Relaxed surfaces of CdTi3B4 (P-6m2)

Miller indices refer to the conventional cell with roughly a = 3.0 Å, c = 11.2 Å. A slab's termination, or an adsorbate's site, needn't be the most stable one. Unless it was free, the lattice is the bulk crystal's, which may come from another functional.

A (0001) slab (4 B, 1 Cd and 3 Ti atoms), relaxed in r2SCAN with the first 4 atoms held:
8
Lattice="3.0348 0 0 -1.5174 2.6282 0 0 0 23.4658" pbc="T T F"
Ti 0 0 9.822
B 1.517 0.876 11.342
B 0 1.752 11.351
Ti 0 0 12.969
Cd 0 1.752 7.368
B 1.517 0.876 14.59
B 0 1.752 14.593
Ti 0 0 16.12
